Relaxed crystal structures

TaMo8 (I4/mmm), relaxed in r2SCAN:
{"group": "I4/mmm", "cell": {"a": 3.163, "c": 28.543}, "sites": [["Ta", "2a", 0, 0, 0], ["Mo", "4e", 0, 0, 0.442], ["Mo", "4e", 0, 0, 0.1117], ["Mo", "4e", 0, 0, 0.332], ["Mo", "4e", 0, 0, 0.2218]]}
